Relaxed point defects in GdScO2 (R-3m)

Each is one defect in a periodic cell, named by the atoms that it adds and removes. Nearby atoms may have rearranged, and its site needn't be the most stable one. Unless it was free, the lattice is the bulk crystal's, which may come from another functional.

One interstitial He atom (Gd6HeO12Sc6), relaxed in r2SCAN with the lattice free:
25
Lattice="5.468 9.4708 0 -1.8224 1.0522 -12.1949 -1.8232 7.3665 -12.1947" pbc="T T T"
O -1.86 7.388 -19.295
O 0 10.481 -19.295
O 1.859 13.701 -19.295
Gd 0 12.628 -18.351
Sc -1.806 5.272 -15.23
Sc -0.001 8.399 -15.23
Sc 1.807 11.585 -15.224
O -1.824 5.261 -13.221
O 0 8.42 -13.221
O 1.824 11.575 -13.215
Gd -0.009 4.204 -12.187
Gd -1.814 7.361 -12.186
Gd 1.823 7.376 -12.187
O -0.061 6.349 -11.131
O 1.823 9.4 -11.131
O 3.706 12.663 -11.131
He 1.823 11.575 -10.72
Sc -0.076 6.357 -9.1
Sc 1.822 9.384 -9.1
Sc 3.72 12.672 -9.1
Gd -0.001 2.104 -6.033
Gd 3.645 8.419 -6.033
O 0.029 4.226 -5.039
O 1.822 7.333 -5.039
O 3.616 10.54 -5.035

One interstitial C atom (CGd16O32Sc16, net moment 0.9 μB), relaxed in r2SCAN with the lattice free:
65
Lattice="3.6396 -2.1013 -12.2057 -1.8199 -7.347 12.2044 -5.4527 -5.2495 -12.2044" pbc="T T T"
Gd -0.003 -6.3 -18.299
O -1.832 -7.336 -17.271
Sc -1.832 -7.35 -15.275
O -3.637 -10.476 -13.278
O -1.837 -7.358 -13.278
O 0.008 -4.16 -13.225
Gd -1.817 -5.244 -12.251
Gd -3.632 -8.401 -12.206
O -3.631 -12.597 -11.19
O -1.805 -9.455 -11.186
O -3.631 -6.297 -11.167
O 0.003 -6.304 -11.19
O 1.973 -3.239 -11.199
Sc -3.603 -12.556 -9.188
Sc -5.423 -9.44 -9.162
Sc -1.856 -9.426 -9.182
Sc -3.627 -6.33 -9.162
Sc -0.019 -6.348 -9.188
Sc 1.796 -3.137 -9.165
O -3.638 -12.598 -7.183
O -1.801 -9.458 -7.174
O -5.449 -9.446 -7.15
O -3.635 -6.304 -7.15
O 0 -6.297 -7.183
O -1.892 -3.173 -7.107
O 1.901 -3.197 -7.115
Gd 0.002 -4.181 -6.161
Gd -3.629 -10.502 -6.109
Gd -5.445 -7.354 -6.074
Gd -1.811 -7.352 -6.109
Gd 1.816 -7.344 -6.095
O -5.437 -11.557 -5.087
O -1.801 -5.259 -5.087
O 1.798 -5.242 -5.066
O 0.008 -2.104 -5.101
O -1.831 -11.538 -5.043
O -3.602 -8.418 -5.046
O -0.015 -8.392 -5.043
Sc -5.455 -11.56 -3.087
Sc -1.807 -5.242 -3.087
Sc 1.811 -5.235 -3.07
Sc 0.016 -2.109 -3.088
Sc -1.813 -11.502 -3.028
Sc -3.586 -8.427 -3.029
Sc -0.036 -8.425 -3.028
O -5.467 -11.563 -1.1
O -1.811 -5.231 -1.1
O 0.038 -2.122 -1.096
O -3.593 -8.423 -1.024
O -0.032 -8.423 -1.02
Gd -5.446 -9.455 -0.055
Gd -3.626 -6.302 -0.055
Gd -0.005 -6.301 -0.046
Gd -1.811 -3.146 -0.041
Gd -1.812 -9.451 0.331
O -3.782 -10.581 1.009
O -1.818 -7.181 1.009
O 0 -4.204 1.038
C -1.808 -9.454 2.859
Sc -3.6 -10.472 3.042
Sc -1.822 -7.393 3.042
O -1.837 -7.272 5.097
Gd -0.016 -8.407 6.044
Gd -3.631 -8.401 6.097
Gd -1.82 -7.355 12.163

One interstitial Li atom (Gd16LiO32Sc16, net moment 1 μB), relaxed in r2SCAN with the lattice free:
65
Lattice="3.6349 -2.0986 -12.216 -1.8173 -7.3439 12.2158 -5.4514 -5.2458 -12.2158" pbc="T T T"
O -1.81 -7.337 -17.308
Sc -3.623 -10.501 -15.298
Sc -1.803 -7.35 -15.298
Li 1.823 -3.151 -13.736
O -3.616 -10.491 -13.289
O -1.809 -7.361 -13.289
O 0.18 -4.1 -13.281
Gd -1.79 -5.233 -12.354
Gd -3.643 -8.389 -12.297
Gd -1.826 -11.528 -12.246
Gd -0.016 -8.393 -12.246
Gd -5.382 -5.216 -12.049
O -3.668 -12.539 -11.19
O -1.853 -9.422 -11.201
O -3.553 -6.313 -11.207
O -0.062 -6.292 -11.19
O 1.82 -3.15 -11.138
Sc -3.651 -12.553 -9.171
Sc -5.407 -9.465 -9.181
Sc -1.812 -9.446 -9.18
Sc -3.593 -6.323 -9.181
Sc -0.041 -6.299 -9.171
Sc -1.847 -3.17 -9.165
Sc 1.828 -3.154 -9.147
O -3.635 -12.595 -7.177
O -1.8 -9.453 -7.17
O -5.448 -9.425 -7.179
O -3.648 -6.308 -7.179
O 0.004 -6.292 -7.177
O 1.833 -3.157 -7.15
O -1.816 -3.135 -7.163
Gd -5.446 -13.634 -6.125
Gd -3.633 -10.487 -6.137
Gd -5.448 -7.347 -6.092
Gd -1.821 -7.348 -6.137
Gd -3.633 -4.205 -6.14
Gd -0.002 -4.204 -6.125
Gd 0.001 -10.493 -6.043
O -1.853 -11.564 -5.113
O -5.442 -11.532 -5.085
O -3.627 -8.398 -5.07
O 0.001 -8.351 -5.113
O -1.82 -5.259 -5.085
O 1.814 -5.256 -5.092
O 0.034 -2.119 -5.107
Sc -1.838 -11.553 -3.122
Sc -5.475 -11.537 -3.068
Sc -3.615 -8.405 -3.054
Sc 0 -8.37 -3.122
Sc -1.833 -5.228 -3.068
Sc 0.028 -2.115 -3.117
O 0.005 -8.598 -1.066
O -0.163 -2.005 -1.058
O -5.492 -11.54 -1.041
O -3.616 -8.404 -1.02
O -1.839 -5.212 -1.041
Gd 0.002 -6.325 -0.138
Gd -1.872 -9.411 0.168
Gd -1.809 -3.223 0.166
O -3.666 -10.548 1.03
O -1.785 -7.289 1.03
O 0.056 -4.258 1.009
Sc -1.814 -7.308 3.051
O -1.828 -7.352 5.053
Gd -1.809 -5.244 6.076

One interstitial B atom (BGd16O32Sc16, net moment 2.2 μB), relaxed in r2SCAN with the lattice free:
65
Lattice="3.6405 -2.1018 -12.1778 -1.8202 -7.3514 12.177 -5.4564 -5.2521 -12.177" pbc="T T T"
Gd -0.014 -6.309 -18.207
O -1.86 -7.325 -17.224
Sc -1.847 -7.341 -15.233
O -3.634 -10.482 -13.237
O -1.83 -7.357 -13.237
O 0.013 -4.139 -13.185
Gd -3.634 -8.399 -12.174
Gd -1.812 -5.243 -12.223
O -3.638 -12.607 -11.173
O -1.802 -9.456 -11.167
O 0.009 -6.29 -11.173
O 1.966 -3.229 -11.164
O -3.629 -6.297 -11.143
Sc -3.634 -12.589 -9.168
Sc -1.828 -9.441 -9.166
Sc -0.005 -6.303 -9.168
Sc -5.422 -9.448 -9.131
Sc -3.619 -6.326 -9.131
Sc -1.943 -3.217 -9.128
Sc 1.975 -3.234 -9.134
O -3.617 -12.603 -7.162
O -1.805 -9.454 -7.162
O 0.016 -6.311 -7.162
O -5.444 -9.441 -7.114
O -3.636 -6.309 -7.114
O -1.942 -3.193 -7.096
O 1.961 -3.227 -7.105
Gd 0.006 -4.172 -6.227
Gd -3.622 -10.511 -6.097
Gd -1.798 -7.352 -6.097
Gd -5.427 -7.363 -6.008
Gd 1.823 -7.326 -6.03
O -5.426 -11.581 -5.078
O -1.774 -5.255 -5.078
O 0.015 -2.103 -5.129
O -1.814 -11.526 -5.029
O -3.579 -8.43 -5.021
O -0.015 -8.411 -5.029
O 1.78 -5.22 -5.047
Sc -5.446 -11.575 -3.081
Sc -1.789 -5.241 -3.081
Sc 1.8 -5.223 -3.056
Sc 0.022 -2.107 -3.103
Sc -1.8 -11.494 -3.02
Sc -3.573 -8.434 -3.011
Sc -0.036 -8.439 -3.02
O -5.462 -11.559 -1.091
O -1.811 -5.235 -1.091
O 0.038 -2.116 -1.105
O -3.578 -8.431 -1.004
O -0.043 -8.435 -1.008
Gd -5.45 -9.455 -0.047
Gd -3.627 -6.298 -0.047
Gd 0.001 -6.302 -0.046
Gd -1.805 -3.146 -0.05
Gd -1.808 -9.453 0.333
O -3.762 -10.574 1.019
O -1.814 -7.2 1.019
O 0.005 -4.202 1.034
Sc -1.819 -7.202 3.049
B -1.798 -9.459 3.07
O -1.839 -7.215 5.081
Gd -3.625 -8.404 6.023
Gd -0.018 -8.412 5.95
Gd -1.812 -7.357 12.127

One interstitial N atom (Gd16NO32Sc16), relaxed in r2SCAN with the lattice free:
65
Lattice="3.6398 -2.0996 -12.2023 -1.8159 -7.3502 12.2038 -5.4355 -5.2411 -12.1965" pbc="T T T"
Gd -3.619 -6.296 -18.262
O -1.776 -7.342 -17.267
Sc -3.602 -10.49 -15.265
Sc -1.794 -7.35 -15.264
O -3.61 -10.471 -13.265
O -1.823 -7.347 -13.266
O 0.016 -4.15 -13.222
Gd -3.61 -8.395 -12.188
Gd -1.8 -5.237 -12.232
O -3.617 -12.593 -11.166
O -1.793 -9.447 -11.164
O -3.612 -6.285 -11.158
O 0.011 -6.302 -11.174
O 1.954 -3.227 -11.192
Sc -3.576 -12.54 -9.163
Sc -5.417 -9.449 -9.155
Sc -1.815 -9.42 -9.153
Sc -3.615 -6.322 -9.157
Sc 0.005 -6.327 -9.164
Sc 1.73 -3.151 -9.167
O -3.642 -12.592 -7.16
O -3.61 -6.297 -7.151
O -0.007 -6.305 -7.153
O -5.42 -9.447 -7.148
O -1.806 -9.443 -7.137
O -1.805 -3.137 -7.129
O 1.836 -3.142 -7.124
Gd -3.619 -10.489 -6.087
Gd 0.011 -10.494 -6.071
Gd -5.436 -7.341 -6.116
Gd -1.807 -7.349 -6.083
Gd -3.618 -4.185 -6.135
Gd 0.012 -4.201 -6.103
O -5.437 -11.531 -5.064
O 1.83 -5.263 -5.074
O -1.816 -5.241 -5.077
O 0 -2.108 -5.063
O -1.814 -11.556 -5.044
O -3.625 -8.395 -5.04
O 0.016 -8.387 -5.041
Sc -5.444 -11.539 -3.062
Sc -1.814 -5.239 -3.073
Sc 0.015 -2.109 -3.062
Sc -1.806 -11.513 -3.025
Sc -3.591 -8.411 -3.023
Sc -0.016 -8.414 -3.026
O -5.444 -11.553 -1.073
O -1.803 -5.23 -1.087
O 0.04 -2.12 -1.071
O -3.581 -8.421 -1.016
O -0.025 -8.424 -1.017
Gd -5.428 -9.448 -0.027
Gd -3.619 -6.296 -0.039
Gd 0.002 -6.297 -0.039
Gd -1.807 -3.147 -0.03
Gd 0.003 -0.009 -0.029
Gd -1.793 -9.44 0.291
O -3.73 -10.562 1.022
O -1.81 -7.197 1.008
O 0.004 -4.209 1.036
N -1.759 -9.42 2.73
Sc -3.502 -10.419 3.04
Sc -1.857 -7.429 3.037
O -1.808 -7.355 5.082
Gd -1.817 -5.259 6.065

One interstitial F atom (FGd16O32Sc16, net moment 1 μB), relaxed in r2SCAN with the lattice free:
65
Lattice="3.634 -2.0981 -12.1679 -1.8192 -7.3642 12.1709 -5.468 -5.2576 -12.1708" pbc="T T T"
Gd -3.58 -6.322 -18.257
O -1.742 -7.382 -17.267
Sc -3.594 -10.557 -15.258
Sc -1.76 -7.38 -15.258
Sc 0.052 -4.209 -15.238
O -3.605 -10.527 -13.255
O -1.792 -7.385 -13.255
O 0.089 -4.169 -13.209
Gd -3.599 -8.436 -12.194
Gd -1.751 -5.278 -12.212
O -3.58 -12.666 -11.202
O -1.781 -9.486 -11.186
O -3.595 -6.311 -11.2
O 0.073 -6.338 -11.202
F 1.964 -3.234 -11.217
Sc -3.594 -12.649 -9.177
Sc -5.418 -9.49 -9.184
Sc -1.773 -9.49 -9.169
Sc -3.596 -6.334 -9.184
Sc 0.052 -6.335 -9.177
Sc -1.667 -3.142 -9.19
Sc 1.807 -3.143 -9.075
O -3.596 -12.636 -7.163
O -5.391 -9.485 -7.174
O -1.769 -9.493 -7.153
O -3.587 -6.36 -7.174
O 0.039 -6.339 -7.163
O -1.718 -3.165 -7.164
O 1.853 -3.17 -7.128
Gd -3.576 -4.229 -6.199
Gd -3.583 -10.543 -6.136
Gd -5.397 -7.398 -6.121
Gd -1.766 -7.397 -6.136
Gd 0.048 -4.252 -6.086
O -5.421 -11.578 -5.108
O -1.768 -11.616 -5.077
O -3.59 -8.442 -5.08
O 0.07 -8.432 -5.077
O -1.789 -5.288 -5.108
O 1.884 -5.314 -5.096
O 0.058 -2.133 -5.073
Sc -5.396 -11.572 -3.11
Sc -3.57 -8.453 -3.077
Sc 0.033 -8.454 -3.067
Sc -1.782 -5.312 -3.11
Sc 0.063 -2.136 -3.082
O -5.391 -11.591 -1.108
O -3.558 -8.46 -1.056
O -1.763 -5.307 -1.108
O 0.047 -2.127 -1.07
O 0.017 -8.506 -1.038
Gd -7.145 -12.608 -0.148
Gd -1.759 -3.279 -0.148
Gd -5.42 -9.481 -0.042
Gd 0.058 -6.358 -0.041
Gd -3.605 -6.337 -0.042
Gd -1.843 -9.45 0.094
O -3.668 -10.578 0.953
O -1.779 -7.306 0.953
O 0.03 -4.245 0.971
O -1.713 -9.525 2.599
Sc -1.75 -7.499 2.981
O -1.756 -7.443 5.007
Gd -1.763 -5.302 5.972
Gd -3.582 -8.446 6.067
